Relaxed structures from a DFT study of 1-dimethylamino-2-methyl-2-propanol adsorbed on α-cristobalite SiO2(101) with 4.9 single silanols per nm²

They can include metastable forms and reference structures, such as a clean host or a free molecule. Learned potentials proposed many of the starting structures, and made any amorphous part.

A slab (C6H31NO65Si32), relaxed in r2SCAN+rVV10 with the first 40 atoms held:
135
Lattice="12.8567 0 0 -2.0524 12.6918 0 0 0 29" pbc="T T F"
H 7.08 2.814 5
H 3.353 5.987 5
H -0.375 9.16 5
H 8.755 12.333 5
H 1.73 0.184 5.474
H 10.859 3.357 5.474
H 7.132 6.53 5.474
H 3.405 9.703 5.474
O 5.86 1.102 6.332
O 2.133 4.275 6.332
O 11.262 7.448 6.332
O 7.535 10.621 6.332
Si 6.589 2.542 6.355
Si 2.862 5.715 6.355
Si -0.866 8.888 6.355
Si 8.264 12.061 6.355
Si 2.254 0.294 6.843
O 9.267 0.518 6.773
Si 11.383 3.467 6.843
O 5.539 3.691 6.773
Si 7.656 6.64 6.843
O 1.812 6.864 6.773
Si 3.929 9.813 6.843
O 10.941 10.037 6.773
O 0 2.816 6.898
O 9.129 5.989 6.898
O 5.402 9.162 6.898
O 1.675 12.335 6.898
Si 5.232 0.017 7.345
O 2.383 1.84 7.29
Si 1.505 3.19 7.345
O 11.512 5.013 7.29
Si 10.634 6.363 7.345
O 7.785 8.186 7.29
Si 6.907 9.536 7.345
O 4.058 11.358 7.29
O 7.806 2.577 7.414
O 4.078 5.75 7.414
O 0.351 8.923 7.414
O 9.48 12.096 7.414
Si 9.109 1.721 7.848
Si 1.645 8.065 7.845
O 10.409 2.678 7.862
Si 5.376 4.891 7.851
O 6.679 5.846 7.865
O 2.953 9.013 7.868
Si 10.779 11.239 7.85
O -0.773 12.191 7.864
O 5.274 0.631 8.835
O 1.566 3.838 8.819
O 10.678 7.002 8.825
O 6.892 10.145 8.847
O 8.944 1.153 9.348
O 5.179 4.306 9.346
O 1.389 7.479 9.327
O 10.572 10.675 9.348
O 0.177 2.102 10.196
O 9.217 5.336 10.218
Si 4.658 0.352 10.297
Si 0.918 3.538 10.257
Si 10.025 6.739 10.271
O 5.505 8.501 10.35
Si 6.309 9.911 10.34
O 1.835 11.62 10.283
O 3.609 1.539 10.635
O -0.135 4.706 10.612
O 9.024 7.943 10.636
Si 1.942 7.62 10.835
O 5.313 11.117 10.75
Si 9.462 1.377 10.866
Si 5.687 4.484 10.872
O 3.407 6.955 10.932
Si -1.738 10.845 10.863
O -0.269 10.196 10.996
O 10.934 0.752 11.084
O 7.165 3.87 11.067
O 9.591 2.947 11.238
Si 12.483 1.093 11.345
Si 8.697 4.286 11.34
O 5.786 6.037 11.298
O 2.093 9.166 11.285
O -1.597 12.403 11.279
O 5.819 0.403 11.415
O 2.079 3.562 11.387
O 11.191 6.698 11.393
Si 4.907 7.397 11.368
O 7.517 9.911 11.41
Si 1.26 10.556 11.365
O 8.421 0.637 11.836
Si 3.389 2.684 11.752
O 4.664 3.677 11.839
Si -0.35 5.835 11.751
O 0.928 6.831 11.827
Si 8.84 9.067 11.796
O 10.101 10.078 11.848
Si 5.122 12.304 11.849
O -0.166 1.822 12.795
O 8.826 4.972 12.816
O 1.42 11.195 12.849
O 4.942 8.012 12.858
H 0.731 1.766 13.153
O 3.042 2 13.194
H -0.443 4.164 13.22
H 9.719 5.032 13.177
O -0.623 5.112 13.186
H 8.406 7.454 13.258
O 8.712 8.367 13.25
H 3.428 1.132 13.359
H 1.99 10.674 13.447
O 5.02 11.79 13.367
H 3.875 9.162 13.533
H 4.363 11.122 13.631
H 4.594 7.453 13.679
H 2.343 6.157 13.779
H 3.722 5.046 13.871
O 3.353 9.731 14.149
C 3.113 5.752 14.435
N 3.973 6.839 14.928
H 5.65 5.597 15.097
H 5.748 9.059 15.119
H 2.632 5.216 15.263
H 2.154 7.785 15.317
C 3.622 9.308 15.51
C 5.067 6.273 15.724
C 3.184 7.842 15.674
C 5.09 9.564 15.828
H 5.298 10.632 15.758
H 5.722 7.062 16.084
H 1.671 9.997 16.143
H 2.947 11.225 16.2
C 2.722 10.172 16.378
H 4.678 5.71 16.582
H 3.177 7.588 16.742
H 5.33 9.232 16.84
H 2.885 9.961 17.435

A slab (C6H31NO65Si32), relaxed in r2SCAN+rVV10 with the first 40 atoms held:
135
Lattice="12.8567 0 0 -2.0524 12.6918 0 0 0 29" pbc="T T F"
H 7.08 2.814 5
H 3.353 5.987 5
H -0.375 9.16 5
H 8.755 12.333 5
H 1.73 0.184 5.474
H 10.859 3.357 5.474
H 7.132 6.53 5.474
H 3.405 9.703 5.474
O 5.86 1.102 6.332
O 2.133 4.275 6.332
O 11.262 7.448 6.332
O 7.535 10.621 6.332
Si 6.589 2.542 6.355
Si 2.862 5.715 6.355
Si -0.866 8.888 6.355
Si 8.264 12.061 6.355
Si 2.254 0.294 6.843
O 9.267 0.518 6.773
Si 11.383 3.467 6.843
O 5.539 3.691 6.773
Si 7.656 6.64 6.843
O 1.812 6.864 6.773
Si 3.929 9.813 6.843
O 10.941 10.037 6.773
O 0 2.816 6.898
O 9.129 5.989 6.898
O 5.402 9.162 6.898
O 1.675 12.335 6.898
Si 5.232 0.017 7.345
O 2.383 1.84 7.29
Si 1.505 3.19 7.345
O 11.512 5.013 7.29
Si 10.634 6.363 7.345
O 7.785 8.186 7.29
Si 6.907 9.536 7.345
O 4.058 11.358 7.29
O 7.806 2.577 7.414
O 4.078 5.75 7.414
O 0.351 8.923 7.414
O 9.48 12.096 7.414
Si 5.372 4.892 7.848
Si 1.654 8.067 7.849
Si 9.105 1.721 7.856
O 10.411 2.671 7.865
O 6.68 5.841 7.866
O 2.953 9.025 7.861
Si 10.779 11.235 7.852
O -0.777 12.193 7.864
O 5.274 0.665 8.819
O 1.492 3.813 8.837
O 10.683 6.982 8.83
O 6.942 10.179 8.824
O 5.111 4.32 9.335
O 10.585 10.642 9.344
O 8.912 1.171 9.366
O 1.494 7.502 9.35
Si 4.584 0.414 10.248
O 5.525 8.477 10.228
O 1.717 11.709 10.195
O 0.064 2.204 10.349
Si 0.859 3.622 10.309
O 9.232 5.321 10.258
Si 10.026 6.731 10.28
Si 6.288 9.905 10.266
O 3.579 1.627 10.584
O 8.994 7.946 10.569
O 5.251 11.096 10.61
O -0.124 4.843 10.669
Si 5.653 4.496 10.847
Si 9.363 1.372 10.91
Si 1.971 7.746 10.879
Si 11.059 10.847 10.879
O 7.12 3.849 10.96
O 3.436 7.123 11.147
O -0.314 10.26 11.121
O 10.833 0.753 11.161
O 2.105 9.322 11.227
O -1.699 12.419 11.232
O 5.79 6.051 11.261
Si 1.226 10.667 11.342
O 5.734 0.393 11.388
Si 12.384 1.1 11.403
O 9.453 2.918 11.356
O 2.056 3.619 11.398
Si 8.62 4.313 11.374
O 11.163 6.77 11.422
Si 4.993 7.45 11.372
O 7.446 9.924 11.397
Si 3.356 2.733 11.747
Si 8.764 9.04 11.737
Si 5.006 12.226 11.742
O 8.318 0.545 11.839
O 4.642 3.712 11.847
Si -0.33 5.979 11.828
O 0.904 7.024 11.832
O 10.024 10.054 11.839
O 8.67 5.094 12.784
O 5.253 8.135 12.832
O 1.443 11.379 12.798
O 12.571 1.652 12.934
H 6.177 8.123 13.125
O 8.426 8.263 13.131
H 3.277 1.046 13.212
H 0.619 1.864 13.203
O 3.032 1.978 13.156
H 8.689 7.33 13.162
H 2.341 11.322 13.15
O 4.672 11.513 13.171
O -0.393 5.372 13.305
H 5 10.614 13.295
H 7.532 2.115 13.595
H 8.54 4.536 13.628
H 11.79 4.7 13.559
H 6.282 3.353 13.805
H 11.307 2.66 13.858
O 10.814 3.461 14.11
C 7.039 2.761 14.32
N 8.026 3.654 14.936
H 6.535 2.133 15.069
H 9.082 1.879 15.214
H 6.646 5.203 15.214
H 10.022 5.555 15.356
C 10.482 3.448 15.51
C 9.061 2.884 15.643
C 7.334 4.602 15.811
H 11.381 1.513 15.894
H 11.65 5.207 15.919
C 10.61 4.887 15.986
H -0.386 2.894 16.119
C 11.447 2.541 16.26
H 8.045 5.268 16.293
H 6.756 4.081 16.589
H 8.8 2.777 16.706
H 10.279 4.987 17.021
H 11.23 2.537 17.329

A slab (C6H31NO65Si32), relaxed in r2SCAN+rVV10 with the first 40 atoms held:
135
Lattice="12.8567 0 0 -2.0524 12.6918 0 0 0 29" pbc="T T F"
H 7.08 2.814 5
H 3.353 5.987 5
H -0.375 9.16 5
H 8.755 12.333 5
H 1.73 0.184 5.474
H 10.859 3.357 5.474
H 7.132 6.53 5.474
H 3.405 9.703 5.474
O 5.86 1.102 6.332
O 2.133 4.275 6.332
O 11.262 7.448 6.332
O 7.535 10.621 6.332
Si 6.589 2.542 6.355
Si 2.862 5.715 6.355
Si -0.866 8.888 6.355
Si 8.264 12.061 6.355
Si 2.254 0.294 6.843
O 9.267 0.518 6.773
Si 11.383 3.467 6.843
O 5.539 3.691 6.773
Si 7.656 6.64 6.843
O 1.812 6.864 6.773
Si 3.929 9.813 6.843
O 10.941 10.037 6.773
O 0 2.816 6.898
O 9.129 5.989 6.898
O 5.402 9.162 6.898
O 1.675 12.335 6.898
Si 5.232 0.017 7.345
O 2.383 1.84 7.29
Si 1.505 3.19 7.345
O 11.512 5.013 7.29
Si 10.634 6.363 7.345
O 7.785 8.186 7.29
Si 6.907 9.536 7.345
O 4.058 11.358 7.29
O 7.806 2.577 7.414
O 4.078 5.75 7.414
O 0.351 8.923 7.414
O 9.48 12.096 7.414
Si 10.774 11.236 7.85
Si 9.109 1.72 7.853
O 10.408 2.678 7.864
Si 5.378 4.894 7.854
O 6.681 5.848 7.863
Si 1.649 8.064 7.855
O 2.952 9.02 7.863
O -0.774 12.186 7.866
O 1.529 3.848 8.813
O 10.667 7.016 8.818
O 6.955 10.183 8.816
O 5.224 0.603 8.857
O 10.515 10.66 9.333
O 8.943 1.155 9.359
O 5.2 4.336 9.362
O 1.459 7.488 9.352
O 0.148 2.138 10.238
O 9.214 5.341 10.211
O 5.45 8.546 10.21
Si 6.266 9.945 10.245
Si 4.614 0.418 10.344
Si 0.875 3.586 10.257
Si 9.992 6.763 10.253
O 1.746 11.72 10.44
O 5.269 11.177 10.549
O -0.184 4.761 10.593
O 8.962 7.957 10.592
O 3.647 1.667 10.683
Si 9.437 1.372 10.888
Si 5.679 4.576 10.892
Si 1.925 7.695 10.892
Si 11.049 10.828 10.852
O -0.352 10.157 10.966
O 10.913 0.781 11.143
O 3.406 7.095 11.126
O 7.147 3.958 11.152
O -1.651 12.388 11.247
O 9.521 2.939 11.275
O 5.805 6.147 11.251
O 2.028 9.251 11.293
O 5.814 0.432 11.441
Si 12.476 1.1 11.375
O 2.045 3.663 11.364
Si 8.699 4.323 11.366
O 11.147 6.771 11.387
Si 4.943 7.508 11.354
O 7.413 9.942 11.385
Si 1.132 10.595 11.444
Si -0.395 5.894 11.734
Si 8.731 9.076 11.742
Si 5.097 12.252 11.748
O 8.399 0.583 11.845
Si 3.359 2.82 11.79
O 0.886 6.873 11.826
O 10.005 10.066 11.833
O 4.632 3.823 11.867
O -0.126 1.776 12.837
O 8.942 5.027 12.821
O 5.15 8.223 12.81
O 1.05 11.088 12.967
H 0.795 1.773 13.142
H 9.859 5.006 13.134
H 6.059 8.226 13.142
H 4.836 10.509 13.117
O 2.967 2.196 13.227
O -0.76 5.172 13.152
O 8.375 8.343 13.153
O 4.941 11.468 13.161
H -0.371 4.305 13.315
H 8.71 7.448 13.278
H 1.665 11.719 13.392
H 3.552 1.504 13.623
H 7.844 2.56 13.688
H 5.448 0.444 13.955
H 6.187 3.103 13.974
O 4.513 0.298 14.243
C 7.073 2.681 14.449
H 8.692 0.615 14.73
N 6.766 1.372 15.016
H 7.446 3.391 15.204
C 7.978 0.754 15.541
H 3.982 11.331 15.581
C 4.649 0.295 15.69
H 2.936 1.591 15.938
H 5.145 2.37 15.871
H 2.307 10.864 15.877
C 5.667 1.416 15.982
H 0.512 12.55 15.998
H 5.704 12.469 15.964
C 3.072 11.605 16.114
C 3.293 0.619 16.282
H 8.444 1.377 16.322
H 6.02 1.35 17.02
H 3.265 11.575 17.188
H 3.358 0.638 17.371

A slab (C6H31NO65Si32), relaxed in r2SCAN+rVV10 with the first 40 atoms held:
135
Lattice="12.8567 0 0 -2.0524 12.6918 0 0 0 29" pbc="T T F"
H 7.08 2.814 5
H 3.353 5.987 5
H -0.375 9.16 5
H 8.755 12.333 5
H 1.73 0.184 5.474
H 10.859 3.357 5.474
H 7.132 6.53 5.474
H 3.405 9.703 5.474
O 5.86 1.102 6.332
O 2.133 4.275 6.332
O 11.262 7.448 6.332
O 7.535 10.621 6.332
Si 6.589 2.542 6.355
Si 2.862 5.715 6.355
Si -0.866 8.888 6.355
Si 8.264 12.061 6.355
Si 2.254 0.294 6.843
O 9.267 0.518 6.773
Si 11.383 3.467 6.843
O 5.539 3.691 6.773
Si 7.656 6.64 6.843
O 1.812 6.864 6.773
Si 3.929 9.813 6.843
O 10.941 10.037 6.773
O 0 2.816 6.898
O 9.129 5.989 6.898
O 5.402 9.162 6.898
O 1.675 12.335 6.898
Si 5.232 0.017 7.345
O 2.383 1.84 7.29
Si 1.505 3.19 7.345
O 11.512 5.013 7.29
Si 10.634 6.363 7.345
O 7.785 8.186 7.29
Si 6.907 9.536 7.345
O 4.058 11.358 7.29
O 7.806 2.577 7.414
O 4.078 5.75 7.414
O 0.351 8.923 7.414
O 9.48 12.096 7.414
Si 5.372 4.891 7.849
Si 9.106 1.721 7.856
O 10.411 2.671 7.864
O 6.679 5.842 7.866
Si 1.653 8.066 7.852
O 2.953 9.024 7.861
Si 10.778 11.234 7.852
O -0.777 12.193 7.865
O 5.27 0.659 8.823
O 1.492 3.828 8.831
O 10.694 7.005 8.818
O 6.933 10.172 8.828
O 5.121 4.316 9.338
O 10.58 10.639 9.342
O 8.924 1.167 9.366
O 1.486 7.501 9.355
O 9.216 5.331 10.184
O 5.494 8.495 10.247
O 1.73 11.694 10.21
Si 4.586 0.407 10.254
O 0.084 2.185 10.31
Si 0.857 3.615 10.298
Si 10.013 6.739 10.251
Si 6.279 9.912 10.275
O 8.982 7.953 10.543
O 3.573 1.617 10.587
O 5.266 11.123 10.623
O -0.15 4.811 10.677
Si 9.373 1.397 10.907
Si 5.653 4.498 10.854
Si 1.951 7.726 10.891
Si 11.052 10.837 10.877
O 7.124 3.866 10.99
O -0.32 10.255 11.119
O 10.841 0.78 11.18
O 3.419 7.11 11.161
O -1.706 12.409 11.233
O 9.472 2.953 11.312
Si 8.637 4.344 11.338
O 5.778 6.058 11.258
O 2.081 9.298 11.254
O 5.736 0.404 11.394
Si 12.402 1.103 11.386
O 2.055 3.621 11.386
O 11.144 6.763 11.399
Si 4.974 7.452 11.382
O 7.438 9.917 11.405
Si 1.22 10.656 11.352
Si 3.352 2.732 11.741
Si 8.757 9.028 11.73
O 8.322 0.588 11.844
O 4.643 3.704 11.849
Si -0.367 5.956 11.824
O 0.886 6.981 11.836
O 10.017 10.043 11.836
Si 5.02 12.256 11.751
O 8.748 5.173 12.713
O 5.239 8.119 12.85
O 1.427 11.371 12.809
O -0.219 1.687 12.9
H 0.697 1.887 13.145
O 3 1.984 13.149
H 8.678 7.283 13.102
H 6.165 8.107 13.135
O 8.433 8.224 13.111
H 3.268 1.06 13.225
H 2.323 11.314 13.167
O 4.697 11.55 13.187
O -0.479 5.351 13.305
H 5.044 10.662 13.323
H 11.666 4.723 13.546
H 8.642 4.676 13.617
H 11.374 2.67 13.69
H 8.202 2.173 13.937
H 6.668 3.04 13.954
O 10.714 3.292 14.054
C 7.539 2.773 14.555
H 6.483 5.157 14.783
H 9.501 1.076 14.999
N 8.218 4.002 14.968
H 11.236 0.946 15.271
H 7.201 2.179 15.415
C 10.519 2.968 15.436
C 7.254 4.951 15.527
C 10.328 1.46 15.592
H 7.76 5.885 15.773
C 9.321 3.807 15.915
H -0.248 2.797 15.966
H 11.978 4.448 16.043
H 9.69 4.809 16.15
C 11.743 3.402 16.243
H 6.772 4.561 16.434
H 10.151 1.204 16.639
H 8.948 3.37 16.856
H 11.572 3.276 17.315
